Relaxed structures: P42/mnm GeO2(100) on P4/nmm LaCuOS(001)

4 cells of GeO2(100) on 3 of LaCuOS(001), with [001] along [110]; the film is strained by −2.5% and −4.4% in the plane and +3.8% along its normal. The learned potential PET-MAD placed the film on the substrate, for up to three pairs of terminations. DFT then relaxed up to 6 Å on each side of the interface, with the rest of the substrate held and the rest of the film rigid, and the same atoms of each slab alone.

The interface (18 Cu, 32 Ge, 18 La, 82 O and 18 S atoms), relaxed in r2SCAN+rVV10:
168
Lattice="3.9645 3.9645 0 -7.929 3.9645 0 0 0 57.6" pbc="T T F"
Cu -3.971 3.955 6.612
Cu -0.006 3.955 6.612
Cu -3.971 7.919 6.612
S 0.002 1.972 7.397
S -3.963 5.936 7.397
S 0.002 5.936 7.397
La -5.944 3.966 9.149
La -1.98 3.966 9.149
La 1.985 3.966 9.149
O -1.981 1.983 10.406
O 1.984 1.983 10.406
O -7.926 3.965 10.388
O -3.962 3.965 10.388
O 0.002 3.965 10.388
O -1.981 5.948 10.406
La -3.963 1.982 11.667
La 0.002 1.982 11.667
La -3.963 5.947 11.667
S -5.947 3.965 13.26
S -1.982 3.965 13.26
S 1.982 3.965 13.26
Cu 0 0 14.608
Cu -1.982 1.982 14.608
Cu 1.982 1.982 14.608
Cu -3.965 3.965 14.608
Cu 0 3.965 14.608
Cu -1.982 5.947 14.608
S -3.965 1.982 15.956
S 0 1.982 15.956
S -3.964 5.947 15.956
La -5.947 3.965 17.574
La -1.982 3.965 17.574
La 1.982 3.965 17.574
O 0 0 18.84
O -1.982 1.982 18.84
O 1.982 1.982 18.84
O -3.965 3.965 18.84
O 0 3.965 18.84
O -1.982 5.947 18.84
La -3.965 1.982 20.106
La 0 1.982 20.106
La -3.964 5.947 20.106
S -5.947 3.965 21.724
S -1.982 3.965 21.724
S 1.982 3.965 21.724
Cu 0 0 23.072
Cu -1.982 1.982 23.072
Cu 1.982 1.982 23.072
Cu -3.965 3.965 23.072
Cu 0 3.965 23.072
Cu -1.982 5.947 23.072
S -3.965 1.982 24.42
S 0 1.982 24.42
S -3.964 5.947 24.42
La -5.941 3.957 26.079
La -1.99 3.984 26.08
La 1.974 3.972 26.058
O -1.991 1.995 27.309
O 1.978 1.986 27.302
O -3.963 3.971 27.336
O -0.006 3.982 27.303
O 3.96 3.963 27.284
O -1.981 5.953 27.365
La -3.948 1.985 28.628
La -0.008 1.987 28.572
La -3.988 5.965 28.608
S 1.996 4 30.178
S -6.002 4.032 30.297
S -1.937 3.9 30.383
Cu -2.023 5.971 31.083
Cu 1.829 2.049 31.173
Cu -1.776 1.932 31.324
O -1.026 1.041 33.12
O 1.008 2.934 33.075
O -4.006 3.966 33.142
O -2.023 5.961 33.141
Ge 0.426 1.55 34.091
Ge -4.551 2.556 34.1
Ge 2.399 3.545 34.071
Ge -2.571 4.505 34.076
O -2.791 2.766 34.823
O -0.809 4.757 34.799
O -5.763 5.756 34.824
O -3.78 7.732 34.79
O -0.353 2.327 35.562
O -5.318 3.313 35.579
O 1.627 4.304 35.558
O -3.329 5.296 35.567
Ge -0.038 3.989 36.345
Ge -2.017 2.004 36.35
Ge -4.995 4.981 36.353
Ge -3.014 6.958 36.351
O -1.664 3.634 37.153
O -6.628 4.625 37.152
O 0.317 5.614 37.153
O -4.64 6.61 37.153
O -1.172 1.154 37.813
O 0.81 3.139 37.814
O -4.148 4.131 37.816
O -2.164 6.111 37.816
Ge 0.452 1.513 38.632
Ge -4.503 2.504 38.632
Ge 2.435 3.495 38.632
Ge -2.521 4.486 38.632
O -2.898 2.884 39.473
O -0.915 4.866 39.473
O -5.871 5.857 39.473
O -3.889 7.839 39.473
O -0.42 2.389 40.075
O -5.376 3.38 40.075
O 1.562 4.371 40.075
O -3.393 5.362 40.075
Ge -2.026 2.007 40.915
Ge -0.044 3.99 40.915
Ge -4.999 4.981 40.915
Ge -3.017 6.963 40.915
O -1.651 3.612 41.755
O -6.606 4.604 41.755
O 0.331 5.595 41.755
O -4.624 6.586 41.755
O -1.155 1.135 42.359
O 0.827 3.118 42.359
O -4.129 4.109 42.359
O -2.146 6.091 42.359
Ge 0.452 1.513 43.198
Ge -4.503 2.504 43.198
Ge 2.435 3.495 43.198
Ge -2.521 4.486 43.198
O -2.898 2.884 44.039
O -0.915 4.866 44.039
O -5.871 5.857 44.039
O -3.889 7.839 44.039
O -0.42 2.389 44.64
O -5.376 3.38 44.64
O 1.562 4.371 44.64
O -3.393 5.362 44.64
Ge -2.026 2.007 45.481
Ge -0.044 3.99 45.481
Ge -4.999 4.981 45.481
Ge -3.017 6.963 45.481
O -1.666 3.63 46.296
O -6.622 4.621 46.296
O 0.316 5.612 46.296
O -4.639 6.603 46.296
O -1.166 1.151 46.95
O 0.817 3.133 46.95
O -4.139 4.124 46.95
O -2.157 6.106 46.95
Ge 0.456 1.51 47.761
Ge -4.499 2.502 47.761
Ge 2.439 3.493 47.761
Ge -2.517 4.484 47.761
O -2.831 2.816 48.534
O -0.849 4.798 48.534
O -5.804 5.789 48.534
O -3.822 7.771 48.534
O -0.309 2.279 49.286
O -5.265 3.27 49.286
O 1.673 4.261 49.286
O -3.283 5.252 49.286
Ge -2.07 2.056 50.026
Ge -0.088 4.038 50.026
Ge -5.043 5.029 50.026
Ge -3.061 7.011 50.026
O -1.477 3.445 50.998
O -6.432 4.436 50.998
O 0.506 5.427 50.998
O -4.45 6.418 50.998

The strained slab of P42/mnm GeO2(100) alone (32 Ge and 64 O atoms), relaxed in r2SCAN+rVV10:
96
Lattice="3.9645 3.9645 0 -7.929 3.9645 0 0 0 32" pbc="T T F"
O -1.007 0.999 7.065
O 0.975 2.981 7.065
O -3.98 3.972 7.066
O -1.998 5.954 7.066
Ge 0.388 1.586 8.031
Ge -4.569 2.578 8.031
Ge 2.37 3.568 8.03
Ge -2.586 4.56 8.031
O -2.807 2.798 8.773
O -0.825 4.781 8.773
O -5.78 5.772 8.772
O -3.798 7.754 8.773
O -0.371 2.344 9.523
O -5.327 3.336 9.523
O 1.611 4.327 9.522
O -3.344 5.318 9.523
Ge -2.039 2.03 10.294
Ge -0.057 4.013 10.294
Ge -5.012 5.004 10.294
Ge -3.03 6.986 10.294
O -1.68 3.653 11.109
O -6.635 4.644 11.11
O 0.303 5.635 11.11
O -4.652 6.626 11.11
O -1.188 1.179 11.764
O 0.794 3.161 11.764
O -4.161 4.153 11.764
O -2.179 6.135 11.764
Ge 0.436 1.536 12.577
Ge -4.519 2.527 12.577
Ge 2.419 3.519 12.577
Ge -2.537 4.51 12.577
O -2.914 2.907 13.418
O -0.931 4.89 13.418
O -5.887 5.881 13.418
O -3.905 7.863 13.418
O -0.436 2.412 14.02
O -5.391 3.403 14.02
O 1.546 4.394 14.02
O -3.409 5.386 14.02
Ge -2.042 2.031 14.86
Ge -0.06 4.013 14.86
Ge -5.015 5.004 14.86
Ge -3.033 6.987 14.86
O -1.667 3.636 15.7
O -6.622 4.627 15.7
O 0.316 5.619 15.7
O -4.64 6.61 15.7
O -1.171 1.159 16.304
O 0.811 3.141 16.304
O -4.145 4.132 16.304
O -2.162 6.115 16.304
Ge 0.436 1.536 17.143
Ge -4.519 2.527 17.143
Ge 2.419 3.519 17.143
Ge -2.537 4.51 17.143
O -2.914 2.907 17.984
O -0.931 4.89 17.984
O -5.887 5.881 17.984
O -3.905 7.863 17.984
O -0.436 2.412 18.585
O -5.391 3.403 18.585
O 1.546 4.394 18.585
O -3.409 5.386 18.585
Ge -2.042 2.031 19.426
Ge -0.06 4.013 19.426
Ge -5.015 5.004 19.426
Ge -3.033 6.987 19.426
O -1.682 3.654 20.241
O -6.638 4.645 20.241
O 0.3 5.636 20.241
O -4.655 6.627 20.241
O -1.182 1.175 20.895
O 0.801 3.157 20.895
O -4.155 4.148 20.895
O -2.173 6.13 20.895
Ge 0.44 1.534 21.706
Ge -4.515 2.525 21.706
Ge 2.423 3.516 21.706
Ge -2.533 4.508 21.706
O -2.847 2.839 22.479
O -0.865 4.822 22.479
O -5.82 5.813 22.479
O -3.838 7.795 22.479
O -0.325 2.303 23.231
O -5.281 3.294 23.231
O 1.657 4.285 23.231
O -3.299 5.276 23.231
Ge -2.086 2.079 23.971
Ge -0.104 4.062 23.971
Ge -5.059 5.053 23.971
Ge -3.077 7.035 23.971
O -1.493 3.469 24.943
O -6.448 4.46 24.943
O 0.49 5.451 24.943
O -4.466 6.442 24.943
